Relaxed surfaces of NiSi64 (R-3m)

Miller indices refer to the conventional cell with roughly a = 15.5 Å, c = 19.0 Å. A slab's termination, or an adsorbate's site, needn't be the most stable one. Unless it was free, the lattice is the bulk crystal's, which may come from another functional.

A (20-25) slab (4 Ni and 256 Si atoms), relaxed in r2SCAN with the first 98 atoms held:
260
Lattice="15.4097 0 0 -7.7048 25.5656 0 0 0 26.8141" pbc="T T F"
Si 5.774 5.848 11.547
Si 9.635 5.848 11.547
Si 3.855 12.228 11.533
Si 7.705 12.25 11.538
Si 11.555 12.228 11.533
Si -1.923 18.633 11.546
Si 1.923 18.633 11.546
Si 0 25.017 11.54
Si 7.705 25.015 11.53
Si 1.969 5.884 11.563
Si 13.441 5.884 11.563
Si 0 12.25 11.56
Si 5.782 18.635 11.551
Si 9.627 18.635 11.551
Si -3.856 25.039 11.567
Si 3.856 25.039 11.567
Ni 0 4.69 11.762
Si 1.969 3.497 11.961
Si 5.774 3.533 11.977
Si 9.635 3.533 11.977
Si 13.441 3.497 11.961
Si 0 9.931 11.994
Si 3.848 9.908 11.957
Si 7.705 9.929 11.984
Si 11.561 9.908 11.957
Si -1.923 16.312 11.973
Si 1.923 16.312 11.973
Si 5.782 16.314 11.978
Si 9.628 16.314 11.978
Si -3.85 22.718 11.992
Si 0 22.696 11.986
Si 3.85 22.718 11.992
Si 7.705 22.696 11.964
Si 0 2.917 13.244
Si 7.705 2.944 13.2
Si 3.86 2.964 13.235
Si 11.55 2.964 13.235
Si -1.933 9.349 13.215
Si 1.933 9.349 13.215
Si 5.766 9.328 13.194
Si 9.644 9.328 13.194
Si -3.854 15.724 13.195
Si 0 15.74 13.215
Si 3.854 15.724 13.195
Si 7.705 15.757 13.229
Si -5.782 22.125 13.208
Si -1.924 22.126 13.218
Si 1.924 22.126 13.218
Si 5.782 22.125 13.208
Si 0 0.601 13.585
Si 3.851 0.635 13.619
Si 7.705 0.618 13.599
Si 11.558 0.635 13.619
Si -1.939 7.03 13.62
Si 1.939 7.03 13.62
Si 5.772 7.009 13.6
Si 9.638 7.009 13.6
Si -3.845 13.395 13.579
Si 0 13.415 13.615
Si 3.845 13.395 13.579
Si 7.705 13.441 13.57
Si -5.782 19.799 13.606
Si -1.924 19.798 13.596
Si 1.924 19.798 13.596
Si 5.782 19.799 13.606
Si 1.923 0.045 14.836
Si 5.782 0.047 14.841
Si 9.627 0.047 14.841
Si 13.487 0.045 14.836
Si 0 6.429 14.83
Si 7.705 6.427 14.82
Si -1.93 12.826 14.837
Si 1.93 12.826 14.837
Si -3.85 19.206 14.823
Si 0 19.228 14.828
Si 3.85 19.206 14.823
Si 3.856 6.451 14.857
Si 11.553 6.451 14.857
Si 5.736 12.862 14.853
Si 9.674 12.862 14.853
Si 7.705 19.228 14.85
Ni 7.705 11.668 15.052
Si -3.856 16.885 15.247
Si 3.856 16.885 15.247
Si 0 4.109 15.276
Si 3.85 4.13 15.282
Si 7.705 4.108 15.254
Si 11.56 4.13 15.282
Si -1.93 10.51 15.267
Si 1.93 10.51 15.267
Si 5.736 10.474 15.251
Si 9.674 10.474 15.251
Si 0 16.907 15.274
Si 7.705 16.909 15.284
Si -5.782 23.289 15.263
Si -1.923 23.291 15.268
Si 1.923 23.291 15.268
Si 5.782 23.289 15.263
Si 0.002 13.165 7.117
Si 7.71 13.206 7.168
Si 5.786 19.413 7.314
Si -5.803 19.384 7.643
Si 7.708 0.921 7.794
Si -1.851 7.029 7.839
Si 1.89 7.053 7.828
Si 0.027 5.636 7.886
Si 5.699 6.944 7.858
Si 9.735 6.924 7.904
Si -3.861 13.049 7.87
Si 3.867 13.066 7.858
Si 3.777 5.596 7.978
Si 11.66 5.57 7.999
Si -1.915 19.203 7.956
Si 1.941 19.18 7.973
Si -0.007 0.021 8.057
Si 4.059 0.044 8.065
Si 11.364 0.063 8.064
Si -1.823 11.883 8.146
Si 1.833 11.893 8.147
Si 5.883 11.875 8.107
Si 9.532 11.87 8.111
Si -1.477 24.69 8.064
Si 1.493 24.697 8.067
Si 7.71 5.642 8.15
Si 0.005 17.876 8.23
Si -3.925 18.023 8.172
Si 3.977 18.048 8.164
Si 7.653 18.123 8.163
Ni 0.01 22.92 8.173
Si -5.69 24.321 8.2
Si 5.684 24.311 8.205
Si 0.001 2.322 8.543
Si 3.876 2.424 8.497
Si 11.546 2.464 8.488
Si -1.845 21.54 8.465
Si 1.855 21.519 8.476
Si 5.792 9.31 8.626
Si 9.629 9.296 8.612
Si -1.91 9.385 8.648
Si 1.918 9.395 8.648
Si 0.001 15.39 8.58
Si 7.705 15.546 8.564
Si 5.748 21.816 8.625
Si 7.709 3.147 8.689
Si -3.867 15.482 8.666
Si 3.871 15.51 8.668
Si -5.752 21.837 8.683
Si 1.96 2.261 9.876
Si 13.451 2.266 9.876
Si 5.783 2.445 9.899
Si 9.64 2.449 9.898
Si 3.848 8.843 9.905
Si 7.713 8.839 9.927
Si 11.567 8.839 9.906
Si 0.004 8.872 9.946
Si -1.907 15.142 9.942
Si 1.912 15.146 9.94
Si 5.821 15.164 9.934
Si 9.589 15.163 9.934
Si -3.764 21.519 9.901
Si 3.785 21.516 9.894
Si 7.687 21.512 9.934
Si 0.001 21.43 9.993
Si -0.003 6.505 10.169
Si 3.878 6.481 10.229
Si 11.528 6.478 10.237
Si 5.788 0.103 10.292
Si 9.621 0.109 10.293
Si -1.936 12.817 10.341
Si 1.936 12.82 10.342
Si 5.768 12.825 10.308
Si 9.642 12.823 10.307
Si -0.001 19.117 10.334
Si -3.842 19.182 10.317
Si 3.838 19.177 10.313
Si 7.711 19.183 10.316
Si -5.775 25.507 10.332
Si 5.774 25.511 10.329
Si 7.704 6.499 10.372
Si 0 9.859 16.442
Si 1.937 3.534 16.507
Si 5.769 3.538 16.473
Si 9.641 3.541 16.473
Si 13.472 3.535 16.507
Si -1.916 16.25 16.521
Si 1.917 16.255 16.523
Si 5.775 16.417 16.482
Si 9.635 16.413 16.485
Si -3.838 22.747 16.501
Si 3.842 22.742 16.497
Si 7.698 22.741 16.498
Si 0.001 22.807 16.48
Si 3.826 9.877 16.586
Si 7.708 9.854 16.645
Si 11.586 9.88 16.577
Si -0.001 20.494 16.821
Si 1.884 1.194 16.88
Si 5.793 1.213 16.875
Si 9.611 1.216 16.873
Si 13.526 1.195 16.88
Si -0.008 7.52 16.887
Si 3.857 7.515 16.909
Si 7.701 7.487 16.868
Si 11.548 7.519 16.908
Si -1.935 13.909 16.916
Si 1.922 13.913 16.915
Si 5.745 14.098 16.938
Si 9.663 14.092 16.938
Si -3.785 20.408 16.92
Si 3.764 20.404 16.913
Si 7.723 20.411 16.88
Si 3.834 0.848 18.146
Si 11.572 0.877 18.148
Si -0.004 13.212 18.125
Si 5.752 20.087 18.131
Si 0 0.813 18.25
Si 7.704 0.968 18.234
Si 1.913 7.048 18.188
Si 5.787 6.964 18.166
Si 9.615 6.973 18.166
Si -1.925 7.062 18.202
Si -5.748 20.108 18.189
Si -3.841 13.895 18.326
Si 3.829 13.935 18.317
Si 7.704 14.037 18.271
Si -1.855 20.405 18.338
Si 1.845 20.384 18.349
Si 5.69 17.603 18.614
Si 9.725 17.613 18.609
Ni -0.01 19.004 18.641
Si 3.925 23.901 18.642
Si -0.005 24.048 18.584
Si 1.822 4.483 18.707
Si 5.872 4.465 18.667
Si 9.528 4.475 18.668
Si 13.583 4.489 18.703
Si -0.006 10.717 18.664
Si 3.646 16.315 18.749
Si -1.493 17.227 18.747
Si 7.756 23.801 18.651
Si -3.977 23.876 18.651
Si 3.928 10.762 18.836
Si 11.455 10.788 18.815
Si -3.659 16.295 18.75
Si 7.712 16.338 18.757
Si 1.477 17.234 18.751
Si -1.941 22.744 18.841
Si 11.566 3.309 18.944
Si -2.03 9.434 18.91
Si 7.678 10.723 18.928
Si 1.915 22.721 18.858
Si 3.838 3.292 18.956
Si 5.815 9.305 18.986
Si 9.556 9.33 18.975
Si 2.005 9.414 18.956
Si -0.003 15.438 19.02
Si 5.803 22.54 19.171
Si -5.786 22.511 19.5
Si -0.005 3.152 19.646
Si 7.703 3.193 19.697

A (20-25) slab (4 Ni and 256 Si atoms), relaxed in r2SCAN with the first 98 atoms held:
260
Lattice="15.4097 0 0 -7.7048 25.5656 0 0 0 26.8141" pbc="T T F"
Si 5.774 5.848 11.547
Si 9.635 5.848 11.547
Si 3.855 12.228 11.533
Si 7.705 12.25 11.538
Si 11.555 12.228 11.533
Si -1.923 18.633 11.546
Si 1.923 18.633 11.546
Si 0 25.017 11.54
Si 7.705 25.015 11.53
Si 1.969 5.884 11.563
Si 13.441 5.884 11.563
Si 0 12.25 11.56
Si 5.782 18.635 11.551
Si 9.627 18.635 11.551
Si -3.856 25.039 11.567
Si 3.856 25.039 11.567
Ni 0 4.69 11.762
Si 1.969 3.497 11.961
Si 5.774 3.533 11.977
Si 9.635 3.533 11.977
Si 13.441 3.497 11.961
Si 0 9.931 11.994
Si 3.848 9.908 11.957
Si 7.705 9.929 11.984
Si 11.561 9.908 11.957
Si -1.923 16.312 11.973
Si 1.923 16.312 11.973
Si 5.782 16.314 11.978
Si 9.628 16.314 11.978
Si -3.85 22.718 11.992
Si 0 22.696 11.986
Si 3.85 22.718 11.992
Si 7.705 22.696 11.964
Si 0 2.917 13.244
Si 7.705 2.944 13.2
Si 3.86 2.964 13.235
Si 11.55 2.964 13.235
Si -1.933 9.349 13.215
Si 1.933 9.349 13.215
Si 5.766 9.328 13.194
Si 9.644 9.328 13.194
Si -3.854 15.724 13.195
Si 0 15.74 13.215
Si 3.854 15.724 13.195
Si 7.705 15.757 13.229
Si -5.782 22.125 13.208
Si -1.924 22.126 13.218
Si 1.924 22.126 13.218
Si 5.782 22.125 13.208
Si 0 0.601 13.585
Si 3.851 0.635 13.619
Si 7.705 0.618 13.599
Si 11.558 0.635 13.619
Si -1.939 7.03 13.62
Si 1.939 7.03 13.62
Si 5.772 7.009 13.6
Si 9.638 7.009 13.6
Si -3.845 13.395 13.579
Si 0 13.415 13.615
Si 3.845 13.395 13.579
Si 7.705 13.441 13.57
Si -5.782 19.799 13.606
Si -1.924 19.798 13.596
Si 1.924 19.798 13.596
Si 5.782 19.799 13.606
Si 1.923 0.045 14.836
Si 5.782 0.047 14.841
Si 9.627 0.047 14.841
Si 13.487 0.045 14.836
Si 0 6.429 14.83
Si 7.705 6.427 14.82
Si -1.93 12.826 14.837
Si 1.93 12.826 14.837
Si -3.85 19.206 14.823
Si 0 19.228 14.828
Si 3.85 19.206 14.823
Si 3.856 6.451 14.857
Si 11.553 6.451 14.857
Si 5.736 12.862 14.853
Si 9.674 12.862 14.853
Si 7.705 19.228 14.85
Ni 7.705 11.668 15.052
Si -3.856 16.885 15.247
Si 3.856 16.885 15.247
Si 0 4.109 15.276
Si 3.85 4.13 15.282
Si 7.705 4.108 15.254
Si 11.56 4.13 15.282
Si -1.93 10.51 15.267
Si 1.93 10.51 15.267
Si 5.736 10.474 15.251
Si 9.674 10.474 15.251
Si 0 16.907 15.274
Si 7.705 16.909 15.284
Si -5.782 23.289 15.263
Si -1.923 23.291 15.268
Si 1.923 23.291 15.268
Si 5.782 23.289 15.263
Si 0.001 13.156 7.121
Si 7.704 13.181 7.152
Si 5.785 19.424 7.286
Si 7.713 0.937 7.709
Si 5.71 6.916 7.812
Si 9.704 6.914 7.817
Si -1.881 6.988 7.838
Si 1.886 6.992 7.835
Si -5.812 19.379 7.751
Si 0.004 5.596 7.924
Si -3.862 13.029 7.872
Si 3.863 13.053 7.862
Si 4.055 0.085 8.039
Si 11.37 0.07 8.038
Si 3.789 5.561 8.004
Si 11.625 5.557 8.003
Si -1.913 19.217 7.966
Si 1.95 19.19 7.972
Si -0.006 0.066 8.055
Si 7.706 5.622 8.145
Si 9.526 11.848 8.113
Si -1.822 11.869 8.146
Si 1.829 11.879 8.146
Si 5.878 11.857 8.112
Si -1.476 24.727 8.067
Si 1.489 24.723 8.058
Si 0.008 17.884 8.233
Si -3.916 18.014 8.169
Si 3.983 18.052 8.156
Si 7.632 18.112 8.159
Ni 0.007 22.935 8.17
Si 5.697 24.33 8.205
Si -5.692 24.354 8.191
Si 0 2.399 8.527
Si 3.868 2.49 8.499
Si 11.543 2.469 8.508
Si 1.857 21.535 8.478
Si -1.85 21.553 8.46
Si 5.784 9.287 8.624
Si 9.625 9.284 8.623
Si -1.91 9.357 8.632
Si 1.913 9.362 8.632
Si 0.001 15.395 8.578
Si 7.701 15.531 8.559
Si 5.752 21.827 8.614
Si 7.704 3.131 8.691
Si -3.869 15.464 8.665
Si 3.87 15.503 8.662
Si -5.756 21.855 8.681
Si 1.953 2.278 9.878
Si 13.461 2.275 9.88
Si 9.633 2.448 9.903
Si 5.773 2.451 9.902
Si 3.84 8.831 9.905
Si 7.705 8.833 9.929
Si 11.57 8.83 9.905
Si 0.001 8.859 9.945
Si -1.906 15.139 9.941
Si 1.912 15.145 9.937
Si 5.818 15.159 9.934
Si 9.584 15.158 9.933
Si -3.768 21.523 9.899
Si 3.79 21.524 9.891
Si 7.684 21.515 9.931
Si 0.003 21.438 9.987
Si 0 6.495 10.188
Si 3.872 6.47 10.239
Si 11.537 6.47 10.239
Si 5.783 0.111 10.291
Si 9.626 0.108 10.289
Si -1.936 12.813 10.337
Si 1.936 12.818 10.338
Si 5.769 12.819 10.307
Si 9.641 12.817 10.306
Si -0.001 19.123 10.336
Si -3.848 19.184 10.318
Si 3.837 19.183 10.309
Si 7.715 19.183 10.31
Si -5.775 25.524 10.331
Si 5.775 25.52 10.33
Si 7.705 6.495 10.362
Si 1.936 3.539 16.507
Si 5.768 3.54 16.476
Si 9.641 3.545 16.477
Si 13.474 3.541 16.509
Si 0 9.864 16.452
Si 1.922 16.248 16.523
Si -1.921 16.251 16.525
Si 5.775 16.4 16.483
Si 9.634 16.404 16.484
Si -3.837 22.741 16.505
Si 3.848 22.74 16.496
Si 7.694 22.741 16.504
Si 0.001 22.801 16.478
Si 3.832 9.888 16.575
Si 7.704 9.863 16.626
Si 11.578 9.888 16.576
Si -0.003 20.486 16.827
Si 1.886 1.199 16.881
Si 5.793 1.214 16.877
Si 9.611 1.219 16.873
Si 13.53 1.2 16.881
Si 0 7.525 16.885
Si 3.865 7.528 16.909
Si 7.704 7.499 16.87
Si 11.545 7.528 16.909
Si -1.928 13.91 16.911
Si 1.932 13.907 16.912
Si 5.751 14.081 16.936
Si 9.654 14.083 16.934
Si -3.79 20.4 16.923
Si 3.768 20.401 16.915
Si 7.726 20.409 16.883
Si 11.574 0.895 18.149
Si 0.001 13.227 18.124
Si 5.756 20.069 18.133
Si 3.834 0.855 18.153
Si 7.704 0.963 18.236
Si 5.792 6.997 18.182
Si 9.615 7.001 18.182
Si -1.92 7.074 18.191
Si 1.921 7.072 18.19
Si -5.752 20.097 18.2
Si 0.004 0.827 18.255
Si -3.838 13.89 18.306
Si 3.837 13.868 18.316
Si 7.705 13.959 18.287
Si -1.857 20.389 18.336
Si 1.85 20.371 18.354
Si 5.692 17.57 18.624
Si 9.712 17.594 18.609
Ni -0.007 18.989 18.644
Si 3.916 23.91 18.645
Si -0.008 24.04 18.582
Si 1.827 4.501 18.702
Si 5.876 4.479 18.669
Si 9.527 4.489 18.668
Si 13.588 4.51 18.701
Si -0.002 10.736 18.67
Si 1.476 17.197 18.747
Si 7.778 23.812 18.655
Si -3.983 23.872 18.658
Si 3.915 10.798 18.81
Si 11.489 10.801 18.811
Si -3.665 16.288 18.777
Si 3.65 16.273 18.775
Si 7.711 16.292 18.76
Si -1.489 17.201 18.756
Si -1.95 22.734 18.842
Si 1.913 22.707 18.848
Si 11.567 3.33 18.942
Si 7.701 10.763 18.89
Si 3.842 3.305 18.953
Si -1.999 9.444 18.997
Si 1.995 9.442 19.002
Si 5.818 9.367 18.979
Si 9.586 9.37 18.976
Si -0.008 15.421 19.105
Si 5.812 22.545 19.063
Si -5.785 22.5 19.528
Si 0 3.177 19.662
Si 7.704 3.202 19.693

A (12-35) slab (4 Ni and 256 Si atoms), relaxed in r2SCAN with the first 90 atoms held:
260
Lattice="10.9031 0 0 -0.0136 39.2889 0 0 0 26.0849" pbc="T T F"
Si 2.027 6.24 11.157
Si 7.471 6.24 11.184
Si 10.188 16.013 11.151
Si 4.759 16.062 11.164
Si 2.016 25.885 11.179
Si 7.468 25.882 11.166
Si 4.73 35.704 11.18
Si 10.188 35.721 11.185
Si 6.119 4.346 11.546
Si 0.661 4.36 11.535
Si 3.397 14.17 11.527
Si 0.659 23.989 11.545
Si 8.837 33.814 11.537
Si 8.809 14.171 11.58
Si 6.099 23.999 11.555
Si 3.361 33.824 11.585
Ni 10.876 18.139 11.741
Si 2.011 2.464 11.945
Si 7.488 2.455 11.896
Si 4.75 12.279 11.926
Si 10.19 12.289 11.936
Si 2.04 22.108 11.902
Si 4.73 31.932 11.935
Si 10.188 31.919 11.947
Si 7.452 22.108 11.954
Si 0.661 0.557 12.296
Si 6.119 0.574 12.301
Si 3.381 10.396 12.316
Si 8.832 10.394 12.302
Si 6.09 20.217 12.318
Si 0.66 20.265 12.331
Si 3.377 30.038 12.297
Si 8.822 30.039 12.324
Si 4.75 8.509 12.681
Si 10.19 8.504 12.694
Si 2.068 18.331 12.697
Si 7.448 18.329 12.688
Si 4.734 28.148 12.689
Si 10.198 28.155 12.672
Si 2.014 37.966 12.672
Si 7.458 37.976 12.696
Si 3.397 6.61 13.041
Si 8.845 26.258 13.044
Si 8.809 6.63 13.09
Si 0.66 16.404 13.104
Si 6.09 16.444 13.073
Si 3.366 26.265 13.077
Si 0.638 36.093 13.076
Si 6.102 36.08 13.063
Si 4.759 4.725 13.434
Si 10.188 4.764 13.403
Si 2.04 14.539 13.417
Si 4.734 24.377 13.444
Si 10.198 24.364 13.431
Si 7.47 34.193 13.43
Si 7.452 14.558 13.466
Si 1.99 34.2 13.464
Si 3.401 2.84 13.819
Si 8.781 2.838 13.81
Si 0.659 12.665 13.813
Si 6.099 12.66 13.826
Si 3.377 22.481 13.811
Si 8.822 22.492 13.836
Si 0.638 32.303 13.835
Si 6.102 32.31 13.818
Si 10.188 0.904 14.176
Si 4.759 0.952 14.19
Si 2.016 10.775 14.205
Si 7.468 10.772 14.191
Si 4.73 20.594 14.206
Si 10.188 20.611 14.211
Si 2.014 30.419 14.183
Si 7.458 30.419 14.21
Si 0.659 8.879 14.571
Si 6.099 8.889 14.581
Si 3.361 18.714 14.611
Si 8.837 18.704 14.562
Si 0.647 28.539 14.56
Si 6.106 28.525 14.572
Si 3.383 38.35 14.553
Si 8.795 38.35 14.605
Ni 10.876 3.029 14.766
Si 2.04 6.998 14.927
Si 7.474 26.634 14.922
Si 7.452 6.998 14.98
Si 4.73 16.823 14.961
Si 10.188 16.809 14.972
Si 1.998 26.644 14.97
Si 4.737 36.459 14.952
Si 10.176 36.469 14.962
Si 3.957 37.511 7.218
Si 1.274 8.012 7.305
Si 4.059 17.741 7.339
Si 6.735 27.612 7.296
Si 1.272 27.759 7.266
Si 6.786 7.983 7.39
Si 8.676 33.209 7.39
Si 9.494 37.353 7.39
Si 0.478 3.779 7.483
Si 5.929 3.77 7.507
Si 5.946 23.348 7.532
Si 0.516 23.569 7.504
Si 2.916 33.261 7.493
Si 3.143 13.53 7.561
Si 9.609 15.805 7.66
Si 9.998 35.148 7.837
Si 1.734 5.824 7.929
Si 7.206 5.79 7.941
Si 7.172 25.424 7.948
Si 1.725 25.597 7.943
Si 4.291 35.299 7.878
Si 10.053 11.431 8.007
Si 4.401 15.546 7.965
Ni 0.351 33.231 8.212
Si 9.188 13.604 8.299
Si 9.799 31.339 8.293
Si 1.464 1.855 8.444
Si 6.922 1.851 8.436
Si 6.071 19.047 8.401
Si 6.95 21.352 8.438
Si 4.064 31.386 8.413
Si 3.12 9.383 8.493
Si 8.617 9.407 8.492
Si 4.13 11.583 8.473
Si 1.673 21.81 8.528
Si 3.127 29.121 8.472
Si 8.627 29.125 8.482
Si 0.429 38.884 8.503
Si 5.86 38.908 8.464
Si 0.83 19.68 8.708
Si 7.778 17.26 8.815
Si 2.166 17.706 8.84
Si 2.181 37.269 8.842
Si 4.896 7.831 8.877
Si 10.347 7.826 8.877
Si 4.895 27.536 8.859
Si 10.358 27.52 8.864
Si 7.559 37.273 8.857
Si 0.588 15.82 9.168
Si 3.572 5.887 9.302
Si 9.028 5.88 9.33
Si 3.564 25.602 9.321
Si 9.02 25.567 9.307
Si 6.185 35.317 9.258
Si 6.221 15.617 9.363
Si 0.839 35.349 9.388
Si 4.779 3.888 9.615
Si 10.249 3.879 9.597
Si 1.914 13.838 9.592
Si 4.83 23.64 9.609
Si 10.247 23.573 9.604
Si 7.528 33.391 9.571
Si 7.37 13.651 9.716
Si 2.082 33.327 9.727
Si 8.779 2.026 9.947
Si 0.525 11.901 9.942
Si 5.993 31.567 9.939
Si 3.31 2.03 9.984
Si 6.002 11.751 9.981
Si 3.485 21.745 10.01
Si 8.753 21.708 9.99
Si 0.545 31.496 10.013
Si 4.718 0.175 10.447
Si 10.148 0.165 10.446
Si 7.458 9.956 10.446
Si 4.839 19.799 10.37
Si 10.13 19.845 10.356
Si 1.976 29.663 10.45
Si 7.419 29.698 10.435
Si 1.975 10.062 10.46
Si 0.662 8.148 10.847
Si 8.766 17.915 10.808
Si 3.419 17.973 10.822
Si 0.657 27.781 10.842
Si 6.11 27.799 10.839
Si 3.371 37.586 10.829
Si 8.792 37.583 10.834
Si 6.106 8.12 10.851
Si 6.084 5.129 15.319
Si 0.681 5.18 15.343
Si 3.39 14.942 15.303
Si 8.849 14.932 15.322
Si 6.134 24.734 15.311
Si 0.63 24.778 15.339
Si 3.407 34.576 15.313
Si 8.841 34.559 15.285
Si 7.452 3.255 15.709
Si 4.727 32.654 15.731
Si 10.239 32.719 15.736
Si 2.171 3.354 15.8
Si 4.8 13.093 15.781
Si 10.265 13.091 15.774
Si 2.08 22.942 15.762
Si 7.551 22.867 15.817
Si 3.343 11.226 16.14
Si 8.799 11.233 16.123
Si 0.72 21.026 16.107
Si 6.055 21.038 16.124
Si 3.278 30.837 16.147
Si 6.115 1.305 16.16
Si 0.822 1.397 16.175
Si 8.755 30.875 16.168
Si 4.559 9.237 16.438
Si 10.017 9.244 16.434
Si 7.214 19.005 16.383
Si 10.046 28.899 16.416
Si 2.054 38.78 16.402
Si 1.834 19.015 16.478
Si 4.596 28.864 16.466
Si 7.42 38.62 16.557
Si 0.764 36.896 16.753
Si 9.504 3.582 16.889
Si 3.222 7.306 16.919
Si 8.672 7.327 16.936
Si 0.478 17.101 16.941
Si 5.93 17.062 16.928
Si 3.271 26.961 16.894
Si 6.046 36.634 16.942
Si 8.479 26.894 16.995
Si 10.193 25.162 17.227
Si 6.532 32.59 17.239
Si 4.012 3.52 17.346
Si 4.984 5.747 17.318
Si 10.473 5.81 17.3
Si 1.185 13.281 17.322
Si 6.651 13.266 17.32
Si 2.232 15.5 17.289
Si 7.688 15.49 17.299
Si 3.913 23.068 17.303
Si 4.933 25.288 17.276
Si 7.608 34.719 17.28
Si 2.291 35.222 17.258
Si 9.809 21.299 17.505
Si 9.958 1.422 17.636
Si 0.523 33.562 17.679
Si 0.944 9.336 17.816
Si 6.391 9.312 17.82
Si 3.693 19.073 17.831
Si 9.022 19.066 17.776
Si 1.576 31.328 17.768
Si 8.732 23.342 17.897
Ni 10.49 27.319 17.907
Si 6.429 28.731 17.877
Si 3.836 38.842 17.854
Si 0.949 29.118 18.005
Si 7.661 11.347 18.24
Si 2.206 11.368 18.245
Si 4.925 21.144 18.241
Si 9.875 36.935 18.187
Si 5.051 1.597 18.282
Si 7.621 30.816 18.299
Si 4.15 36.63 18.44
Si 6.84 7.147 18.502
Si 1.41 7.178 18.516
Si 4.1 16.892 18.504
Si 9.556 16.931 18.542
Si 6.713 26.53 18.597
Si 8.668 38.944 18.558
Si 1.706 27.047 18.705
Si 9.497 34.746 18.798
